Relaxed crystal structures

Ba2Ti13O22 (Cc), relaxed in r2SCAN+U:
{"group": "Cc", "cell": {"a": 11.825, "b": 10.246, "c": 14.13, "beta": 90.33}, "sites": [["Ba", "4a", 0, 0.0781, 0], ["Ba", "4a", 0.001, 0.4194, 0.1742], ["Ti", "4a", 0.1267, 0.3164, 0.4053], ["Ti", "4a", 0.134, 0.18, 0.7674], ["Ti", "4a", 0.2393, 0.2483, 0.0856], ["Ti", "4a", 0.2481, 0.434, 0.9347], ["Ti", "4a", 0.2486, 0.0685, 0.2369], ["Ti", "4a", 0.2513, 0.0699, 0.4343], ["Ti", "4a", 0.2513, 0.4382, 0.7381], ["Ti", "4a", 0.2603, 0.2497, 0.5885], ["Ti", "4a", 0.3741, 0.1822, 0.9062], ["Ti", "4a", 0.3763, 0.3143, 0.2683], ["Ti", "4a", 0.4976, 0.4187, 0.7509], ["Ti", "4a", 0.4995, 0.0846, 0.4232], ["Ti", "4a", 0.4997, 0.2471, 0.0862], ["O", "4a", 0.0008, 0.4068, 0.4872], ["O", "4a", 0.0067, 0.1067, 0.6879], ["O", "4a", 0.1185, 0.3483, 0.0083], ["O", "4a", 0.1223, 0.1542, 0.1622], ["O", "4a", 0.1243, 0.0012, 0.832], ["O", "4a", 0.1243, 0.4973, 0.3413], ["O", "4a", 0.1254, 0.1684, 0.5076], ["O", "4a", 0.1302, 0.3346, 0.6683], ["O", "4a", 0.2483, 0.2856, 0.8346], ["O", "4a", 0.2477, 0.3945, 0.4915], ["O", "4a", 0.2507, 0.2138, 0.337], ["O", "4a", 0.2519, 0.1046, 0.9901], ["O", "4a", 0.2547, 0.3924, 0.1814], ["O", "4a", 0.2574, 0.1026, 0.6786], ["O", "4a", 0.3703, 0.4927, 0.3346], ["O", "4a", 0.3712, 0.3345, 0.005], ["O", "4a", 0.3752, 0.0005, 0.8419], ["O", "4a", 0.3756, 0.166, 0.1648], ["O", "4a", 0.3799, 0.3522, 0.6636], ["O", "4a", 0.3828, 0.1519, 0.508], ["O", "4a", 0.4999, 0.2421, 0.3467], ["O", "4a", 0.4998, 0.2476, 0.8301]]}

AlTi15O32 (P-4m2), relaxed in r2SCAN+U:
{"group": "P-4m2", "cell": {"a": 7.554, "c": 9.569}, "sites": [["Al", "1a", 0, 0, 0], ["Ti", "1b", 0.5, 0.5, 0], ["Ti", "2g", 0, 0.5, 0.0016], ["Ti", "4i", 0.2486, 0.2486, 0.5], ["Ti", "4j", 0.246, 0, 0.2457], ["Ti", "4k", 0.2499, 0.5, 0.2516], ["O", "2e", 0, 0, 0.2009], ["O", "2f", 0.5, 0.5, 0.2076], ["O", "2g", 0, 0.5, 0.2098], ["O", "2g", 0, 0.5, 0.7975], ["O", "4j", 0.2466, 0, 0.0351], ["O", "4j", 0.2482, 0, 0.4556], ["O", "4k", 0.2491, 0.5, 0.4574], ["O", "4k", 0.2503, 0.5, 0.0423], ["O", "8l", 0.2494, 0.2506, 0.7081]]}

AlTi15O32 (C2), relaxed in r2SCAN+U:
{"group": "C2", "cell": {"a": 10.966, "b": 10.701, "c": 10.659, "beta": 119.11}, "sites": [["Al", "2a", 0, -0.0023, 0], ["Ti", "2a", 0, 0.5005, 0], ["Ti", "2b", 0, -0.0021, 0.5], ["Ti", "2b", 0, 0.501, 0.5], ["Ti", "4c", -0.0025, 0.2505, 0.2468], ["Ti", "4c", 0.0007, 0.7545, 0.2466], ["Ti", "4c", 0.253, 0.1233, 0.2477], ["Ti", "4c", 0.2501, 0.6248, 0.2498], ["Ti", "4c", 0.2474, 0.3736, 0.4978], ["Ti", "4c", 0.2545, 0.3781, -0.0004], ["O", "4c", 0.2002, 0, 0.1029], ["O", "4c", 0.2078, 0.5017, 0.1018], ["O", "4c", 0.2073, -0.0021, 0.6055], ["O", "4c", 0.2082, 0.5001, 0.6028], ["O", "4c", 0.2027, 0.2475, 0.3476], ["O", "4c", 0.2091, 0.2527, 0.8522], ["O", "4c", 0.209, 0.7484, 0.3566], ["O", "4c", 0.2054, 0.7512, 0.8555], ["O", "4c", 0.0301, 0.1266, 0.1325], ["O", "4c", 0.0438, 0.625, 0.1468], ["O", "4c", 0.0413, 0.1225, 0.6486], ["O", "4c", 0.0451, 0.6239, 0.6487], ["O", "4c", 0.0422, 0.3745, 0.3961], ["O", "4c", 0.044, 0.8732, 0.3983], ["O", "4c", 0.044, 0.3757, 0.8973], ["O", "4c", 0.0375, 0.878, 0.894]]}

NiHfTi12O28 (C2/m), relaxed in r2SCAN+U:
{"group": "C2/m", "cell": {"a": 19.005, "b": 6.514, "c": 7.133, "beta": 94.72}, "sites": [["Ni", "2a", 0, 0, 0], ["Hf", "2c", 0, 0, 0.5], ["Ti", "4i", 0.1409, 0, 0.8538], ["Ti", "4i", 0.2842, 0, 0.7122], ["Ti", "4i", 0.427, 0, 0.5707], ["Ti", "4i", 0.1447, 0, 0.3452], ["Ti", "4i", 0.2872, 0, 0.2116], ["Ti", "4i", 0.43, 0, 0.0687], ["O", "4i", 0.0459, 0, 0.2437], ["O", "4i", 0.1877, 0, 0.1129], ["O", "4i", 0.331, 0, 0.9746], ["O", "4i", 0.4713, 0, 0.8334], ["O", "4i", 0.6143, 0, 0.6911], ["O", "4i", 0.757, 0, 0.5506], ["O", "4i", 0.895, 0, 0.4104], ["O", "8j", 0.0681, 0.1907, 0.9233], ["O", "8j", 0.214, 0.1957, 0.7872], ["O", "8j", 0.3563, 0.1945, 0.6438], ["O", "4h", 0, 0.3128, 0.5]]}

NiTi13O28 (C2/m), relaxed in r2SCAN+U:
{"group": "C2/m", "cell": {"a": 18.897, "b": 6.477, "c": 7.109, "beta": 94.61}, "sites": [["Ni", "2a", 0, 0, 0], ["Ti", "2c", 0, 0, 0.5], ["Ti", "4i", 0.1399, 0, 0.8538], ["Ti", "4i", 0.2842, 0, 0.7114], ["Ti", "4i", 0.428, 0, 0.5689], ["Ti", "4i", 0.142, 0, 0.3469], ["Ti", "4i", 0.2863, 0, 0.213], ["Ti", "4i", 0.4296, 0, 0.0668], ["O", "4i", 0.0418, 0, 0.2519], ["O", "4i", 0.1866, 0, 0.1143], ["O", "4i", 0.3299, 0, 0.9738], ["O", "4i", 0.4721, 0, 0.8317], ["O", "4i", 0.6142, 0, 0.692], ["O", "4i", 0.7584, 0, 0.5496], ["O", "4i", 0.9012, 0, 0.4103], ["O", "8j", 0.0688, 0.1914, 0.9303], ["O", "8j", 0.213, 0.1955, 0.785], ["O", "8j", 0.3567, 0.1952, 0.6426], ["O", "4h", 0, 0.3047, 0.5]]}

NiTi13Sn2O32 (Immm), relaxed in r2SCAN+U:
{"group": "Immm", "cell": {"a": 6.522, "b": 6.518, "c": 23.924}, "sites": [["Ni", "2a", 0, 0, 0], ["Ti", "4i", 0, 0, 0.1212], ["Ti", "4i", 0, 0, 0.248], ["Ti", "4i", 0, 0, 0.3756], ["Ti", "2c", 0.5, 0.5, 0], ["Ti", "4j", 0.5, 0, 0.0605], ["Sn", "4j", 0.5, 0, 0.1876], ["Ti", "4j", 0.5, 0, 0.3154], ["Ti", "4j", 0.5, 0, 0.4392], ["O", "4e", 0.3057, 0, 0], ["O", "8m", 0.2993, 0, 0.1217], ["O", "8m", 0.2998, 0, 0.2535], ["O", "8m", 0.3064, 0, 0.3767], ["O", "4f", 0.1959, 0.5, 0], ["O", "8l", 0, 0.1936, 0.0598], ["O", "8l", 0, 0.1943, 0.1863], ["O", "8l", 0, 0.1891, 0.3133], ["O", "8l", 0, 0.194, 0.4378]]}

NiTi13Ge2O32 (Immm), relaxed in r2SCAN+U:
{"group": "Immm", "cell": {"a": 6.44, "b": 6.444, "c": 23.612}, "sites": [["Ni", "2a", 0, 0, 0], ["Ti", "4i", 0, 0, 0.1238], ["Ti", "4i", 0, 0, 0.2488], ["Ti", "4i", 0, 0, 0.3743], ["Ti", "2c", 0.5, 0.5, 0], ["Ti", "4j", 0.5, 0, 0.0629], ["Ge", "4j", 0.5, 0, 0.1877], ["Ti", "4j", 0.5, 0, 0.3123], ["Ti", "4j", 0.5, 0, 0.4384], ["O", "4e", 0.2977, 0, 0], ["O", "8m", 0.3081, 0, 0.1273], ["O", "8m", 0.3073, 0, 0.2476], ["O", "8m", 0.3055, 0, 0.3752], ["O", "4f", 0.1961, 0.5, 0], ["O", "8l", 0, 0.1912, 0.0603], ["O", "8l", 0, 0.1963, 0.1867], ["O", "8l", 0, 0.1991, 0.312], ["O", "8l", 0, 0.1956, 0.4372]]}

LiMg7Ti8O24 (R3), relaxed in r2SCAN+U:
{"group": "R3", "cell": {"a": 10.117, "c": 13.914}, "sites": [["Li", "3a", 0, 0, 0.3607], ["Mg", "9b", 0.5004, 0.0012, 0.3545], ["Mg", "3a", 0, 0, 0.6457], ["Mg", "9b", 0.5029, 0.0051, 0.6454], ["Ti", "3a", 0, 0, 0.1502], ["Ti", "9b", 0.5001, 0.0003, 0.1442], ["Ti", "3a", 0, 0, 0.8563], ["Ti", "9b", 0.4997, 0.0019, 0.8542], ["O", "9b", 0.8399, 0.9897, 0.2433], ["O", "9b", 0.3428, 0.9904, 0.2473], ["O", "9b", 0.8425, 0.4909, 0.2466], ["O", "9b", 0.3433, 0.4911, 0.2459], ["O", "9b", 0.1566, 0.0091, 0.7536], ["O", "9b", 0.6579, 0.0107, 0.7522], ["O", "9b", 0.1583, 0.5106, 0.7534], ["O", "9b", 0.6572, 0.5151, 0.7539]]}

NiTi11O24 (Immm), relaxed in r2SCANh:
{"group": "Immm", "cell": {"a": 6.436, "b": 6.449, "c": 17.628}, "sites": [["Ni", "2a", 0, 0, 0], ["Ti", "4i", 0, 0, 0.1639], ["Ti", "4i", 0, 0, 0.3325], ["Ti", "2c", 0.5, 0.5, 0], ["Ti", "4j", 0.5, 0, 0.0836], ["Ti", "4j", 0.5, 0, 0.2504], ["Ti", "4j", 0.5, 0, 0.4181], ["O", "4e", 0.297, 0, 0], ["O", "8m", 0.3051, 0, 0.1666], ["O", "8m", 0.3051, 0, 0.3343], ["O", "4f", 0.196, 0.5, 0], ["O", "8l", 0, 0.1914, 0.0799], ["O", "8l", 0, 0.1955, 0.2489], ["O", "8l", 0, 0.1953, 0.4164]]}

NiTi11O24 (C2/m), relaxed in r2SCAN+U:
{"group": "C2/m", "cell": {"a": 13.482, "b": 6.473, "c": 8.757, "beta": 103.88}, "sites": [["Ni", "2a", 0, 0, 0], ["Ti", "4i", 0.1642, 0, 0.835], ["Ti", "4i", 0.3296, 0, 0.6623], ["Ti", "2d", 0, 0.5, 0.5], ["Ti", "4i", 0.08, 0, 0.4097], ["Ti", "4i", 0.249, 0, 0.2442], ["Ti", "4i", 0.4199, 0, 0.0829], ["O", "4i", 0.098, 0, 0.1944], ["O", "4i", 0.2695, 0, 0.0342], ["O", "4i", 0.434, 0, 0.8687], ["O", "4i", 0.6015, 0, 0.7052], ["O", "4i", 0.7704, 0, 0.5416], ["O", "4i", 0.9342, 0, 0.3712], ["O", "8j", 0.0801, 0.1914, 0.919], ["O", "8j", 0.2487, 0.1955, 0.7499], ["O", "8j", 0.4161, 0.1951, 0.5831]]}
